Relaxed structures from a DFT study of these cases:
- the reaction Y* + PMe3(g) → Y(PMe3)* at a top Y atom (originally bonded to 8 F) on YF3(010)
- the reaction Y(PMe3)* + 3 F* → Y vacancy + YF3(PMe3)(g) at a top Y atom (originally bonded to 8 F) on YF3(010)
- the reaction Y* + 3 F* → Y vacancy + YF3(g) at a top Y atom (originally bonded to 8 F) on YF3(010)
- the reaction Y* + 3 F* + PMe3(g) → Y vacancy + YF3(PMe3)(g) at a top Y atom (originally bonded to 8 F) on YF3(010)
- the etch reaction YF3(s) + PMe3(g) → YF3(PMe3)(g) of bulk YF3 (Pnma)
- a top Y atom (originally bonded to 8 F) carrying 1 PMe3 on YF3(010)

They can include metastable forms and reference structures, such as a clean host or a free molecule. Learned potentials proposed many of the starting structures, and made any amorphous part.

A slab (C3F108H9PY36), relaxed in r2SCAN+rVV10 with the first 36 atoms held:
157
Lattice="13.0249 0 0 4.3416 12.7437 0 0 0 30" pbc="T T F"
F 1.567 1.014 6
F 5.909 1.014 6
F 10.25 1.014 6
F 4.946 4.2 6
F 9.287 4.2 6
F 13.629 4.2 6
F 5.909 7.386 6
F 10.25 7.386 6
F 14.592 7.386 6
F 4.946 10.572 6
F 9.287 10.572 6
F 13.629 10.572 6
F 3.89 0.137 7.216
F 8.231 0.137 7.216
F 12.573 0.137 7.216
F 2.623 3.323 7.216
F 6.965 3.323 7.216
F 11.306 3.323 7.216
F 3.889 6.509 7.216
F 8.231 6.509 7.216
F 12.573 6.509 7.216
F 6.965 9.695 7.216
F 11.306 9.695 7.216
F 15.648 9.695 7.216
Y 4.694 2.387 7.258
Y 9.035 2.386 7.258
Y 13.377 2.387 7.258
Y 6.161 5.572 7.258
Y 10.502 5.572 7.258
Y 14.844 5.572 7.258
Y 4.694 8.758 7.258
Y 9.035 8.758 7.258
Y 13.377 8.758 7.258
Y 6.161 11.944 7.258
Y 10.502 11.944 7.258
Y 14.844 11.944 7.258
F 1.62 1.058 8.571
F 5.961 1.058 8.569
F 10.304 1.057 8.571
F 4.895 4.243 8.571
F 9.237 4.244 8.574
F 13.576 4.244 8.574
F 5.96 7.427 8.572
F 10.3 7.426 8.577
F 14.646 7.431 8.57
F 4.894 10.615 8.571
F 9.234 10.616 8.571
F 13.578 10.613 8.572
F 3.82 2.143 9.389
F 8.162 2.146 9.389
F 12.505 2.142 9.395
F 2.696 5.329 9.387
F 7.036 5.325 9.396
F 11.374 5.328 9.399
F 3.824 8.515 9.389
F 8.157 8.515 9.387
F 12.501 8.508 9.396
F 7.031 11.7 9.39
F 11.375 11.696 9.385
F 15.72 11.699 9.389
Y 2.461 0.836 10.683
Y 6.803 0.83 10.675
Y 11.145 0.831 10.683
F 1.793 3.048 10.691
F 6.137 3.047 10.693
F 10.479 3.042 10.684
Y 4.053 4.02 10.682
Y 8.405 4.022 10.696
Y 12.728 4.024 10.692
F 4.721 6.234 10.687
F 9.058 6.235 10.689
F 13.407 6.233 10.691
Y 2.464 7.209 10.678
Y 6.805 7.202 10.682
Y 11.14 7.193 10.711
F 6.139 9.42 10.689
F 10.474 9.413 10.692
F 14.823 9.42 10.685
Y 4.054 10.392 10.684
Y 8.391 10.391 10.678
Y 12.732 10.385 10.682
F 4.719 12.607 10.686
F 9.058 12.604 10.677
F 13.404 12.599 10.68
F 3.825 2.141 11.974
F 8.167 2.128 11.963
F 12.497 2.145 11.987
F 2.686 5.331 11.969
F 7.045 5.329 11.988
F 11.386 5.32 12
F 3.833 8.515 11.976
F 8.169 8.509 11.97
F 12.506 8.514 11.981
F 7.032 11.705 11.979
F 11.376 11.695 11.969
F 15.722 11.698 11.979
F 5.959 1.045 12.788
F 10.307 1.046 12.799
F 1.616 1.06 12.802
F 9.252 4.23 12.817
F 13.575 4.241 12.812
F 4.88 4.262 12.796
F 5.976 7.429 12.805
F 10.312 7.416 12.832
F 14.662 7.444 12.794
F 4.892 10.623 12.801
F 9.226 10.625 12.79
F 13.583 10.612 12.797
F 8.229 0.115 14.142
Y 4.703 2.39 14.098
Y 9.007 2.362 14.086
Y 13.373 2.388 14.107
F 2.64 3.323 14.138
F 6.922 3.29 14.095
Y 6.173 5.569 14.111
Y 14.859 5.58 14.089
F 3.899 6.51 14.148
F 12.595 6.535 14.142
Y 4.701 8.76 14.108
Y 9.03 8.764 14.093
Y 13.377 8.756 14.105
F 6.956 9.698 14.147
F 11.317 9.723 14.143
Y 6.16 11.949 14.111
Y 10.499 11.94 14.102
Y 14.846 11.937 14.112
F 3.883 0.146 14.159
F 12.568 0.141 14.162
F 11.296 3.294 14.211
Y 10.516 5.56 14.227
F 8.237 6.507 14.204
F 15.656 9.695 14.155
F 1.555 1.022 15.38
F 5.917 1.012 15.366
F 10.222 0.998 15.383
F 9.129 4.128 15.364
F 4.964 4.201 15.378
F 13.696 4.197 15.386
F 5.904 7.384 15.378
F 14.609 7.383 15.374
F 10.235 7.491 15.398
F 4.949 10.576 15.376
F 9.28 10.577 15.364
F 13.64 10.56 15.381
P 11.3 5.182 17.044
H 10.924 2.795 17.231
H 12.648 3.199 17.34
H 13.575 5.943 17.383
C 11.647 3.494 17.653
H 12.405 7.238 17.652
H 8.996 5.02 17.751
C 12.61 6.181 17.828
H 9.584 6.687 17.833
C 9.839 5.647 18.039
H 11.593 3.45 18.743
H 12.651 6.004 18.904
H 10.033 5.526 19.107

A slab (C3F108H9PY36), relaxed in r2SCAN+rVV10 with the first 36 atoms held:
157
Lattice="13.0249 0 0 4.3416 12.7437 0 0 0 30" pbc="T T F"
F 1.567 1.014 6
F 5.909 1.014 6
F 10.25 1.014 6
F 4.946 4.2 6
F 9.287 4.2 6
F 13.629 4.2 6
F 5.909 7.386 6
F 10.25 7.386 6
F 14.592 7.386 6
F 4.946 10.572 6
F 9.287 10.572 6
F 13.629 10.572 6
F 3.89 0.137 7.216
F 8.231 0.137 7.216
F 12.573 0.137 7.216
F 2.623 3.323 7.216
F 6.965 3.323 7.216
F 11.306 3.323 7.216
F 3.889 6.509 7.216
F 8.231 6.509 7.216
F 12.573 6.509 7.216
F 6.965 9.695 7.216
F 11.306 9.695 7.216
F 15.648 9.695 7.216
Y 4.694 2.387 7.258
Y 9.035 2.386 7.258
Y 13.377 2.387 7.258
Y 6.161 5.572 7.258
Y 10.502 5.572 7.258
Y 14.844 5.572 7.258
Y 4.694 8.758 7.258
Y 9.035 8.758 7.258
Y 13.377 8.758 7.258
Y 6.161 11.944 7.258
Y 10.502 11.944 7.258
Y 14.844 11.944 7.258
F 1.62 1.058 8.571
F 5.962 1.058 8.569
F 10.304 1.057 8.571
F 4.895 4.243 8.571
F 9.237 4.244 8.574
F 13.576 4.244 8.573
F 5.96 7.427 8.571
F 10.3 7.426 8.577
F 14.646 7.431 8.57
F 4.894 10.615 8.571
F 9.234 10.616 8.57
F 13.577 10.613 8.571
F 3.82 2.143 9.389
F 8.162 2.146 9.389
F 12.505 2.142 9.394
F 2.696 5.329 9.387
F 7.036 5.325 9.396
F 11.374 5.328 9.399
F 3.823 8.515 9.388
F 8.157 8.515 9.386
F 12.501 8.508 9.395
F 7.031 11.7 9.389
F 11.375 11.696 9.385
F 15.72 11.699 9.389
Y 2.462 0.835 10.683
Y 6.803 0.83 10.675
Y 11.147 0.83 10.683
F 1.793 3.048 10.69
F 6.137 3.047 10.692
F 10.479 3.042 10.684
Y 4.053 4.02 10.682
Y 8.406 4.021 10.696
Y 12.728 4.023 10.692
F 4.721 6.234 10.686
F 9.058 6.234 10.688
F 13.407 6.233 10.69
Y 2.464 7.208 10.678
Y 6.806 7.201 10.682
Y 11.141 7.193 10.711
F 6.139 9.419 10.687
F 10.474 9.413 10.69
F 14.824 9.419 10.682
Y 4.054 10.391 10.684
Y 8.39 10.391 10.678
Y 12.732 10.385 10.681
F 4.718 12.607 10.685
F 9.057 12.604 10.676
F 13.404 12.599 10.678
F 3.826 2.141 11.973
F 8.168 2.128 11.963
F 12.498 2.144 11.986
F 2.685 5.33 11.969
F 7.045 5.33 11.988
F 11.385 5.319 11.999
F 3.833 8.514 11.975
F 8.169 8.509 11.969
F 12.507 8.513 11.98
F 7.031 11.704 11.977
F 11.376 11.695 11.969
F 15.722 11.697 11.978
F 5.959 1.046 12.788
F 10.308 1.045 12.799
F 1.617 1.059 12.801
F 9.251 4.23 12.817
F 13.575 4.24 12.812
F 4.881 4.263 12.795
F 5.976 7.429 12.804
F 10.312 7.416 12.831
F 14.663 7.445 12.794
F 4.892 10.621 12.801
F 9.226 10.625 12.789
F 13.583 10.612 12.796
F 8.228 0.116 14.142
Y 4.703 2.391 14.098
Y 9.008 2.362 14.087
Y 13.375 2.387 14.108
F 2.64 3.322 14.137
F 6.923 3.291 14.096
Y 6.174 5.569 14.112
Y 14.858 5.58 14.09
F 3.898 6.511 14.148
F 12.597 6.533 14.139
Y 4.7 8.759 14.109
Y 9.031 8.765 14.092
Y 13.376 8.756 14.104
F 6.956 9.698 14.146
F 11.316 9.723 14.141
Y 6.16 11.948 14.111
Y 10.499 11.942 14.102
Y 14.846 11.936 14.111
F 3.884 0.145 14.157
F 12.57 0.14 14.163
F 11.296 3.293 14.209
Y 10.517 5.56 14.227
F 8.238 6.508 14.204
F 15.657 9.695 14.156
F 1.556 1.021 15.38
F 5.916 1.013 15.365
F 10.223 0.997 15.383
F 9.131 4.129 15.364
F 4.963 4.201 15.378
F 13.697 4.195 15.387
F 5.903 7.383 15.378
F 14.607 7.384 15.374
F 10.239 7.492 15.395
F 4.95 10.575 15.376
F 9.281 10.577 15.364
F 13.641 10.56 15.38
P 11.298 5.188 17.046
H 10.896 2.805 17.231
H 12.623 3.192 17.357
H 13.585 5.898 17.407
H 12.447 7.227 17.644
C 11.621 3.498 17.659
H 8.986 5.07 17.737
C 12.621 6.167 17.835
H 9.609 6.723 17.838
C 9.84 5.676 18.036
H 11.556 3.456 18.749
H 12.645 6.002 18.914
H 10.024 5.541 19.104

A molecule (C3F3H9PY), relaxed in r2SCAN+rVV10:
17
C3F3H9PY
Y -2.073 1.437 -1.182
F -1.621 2.511 0.475
F -1.384 2.118 -2.946
F -3.741 0.311 -1.142
P 0.074 -0.186 -0.078
C 0.793 -1.725 -0.737
C 1.513 0.911 0.133
C -0.367 -0.612 1.638
H 1.185 -1.548 -1.739
H 0.023 -2.493 -0.803
H 1.601 -2.083 -0.096
H 2.286 0.436 0.741
H 1.93 1.168 -0.841
H 1.181 1.829 0.618
H -0.719 0.29 2.139
H 0.492 -1.017 2.176
H -1.173 -1.346 1.643
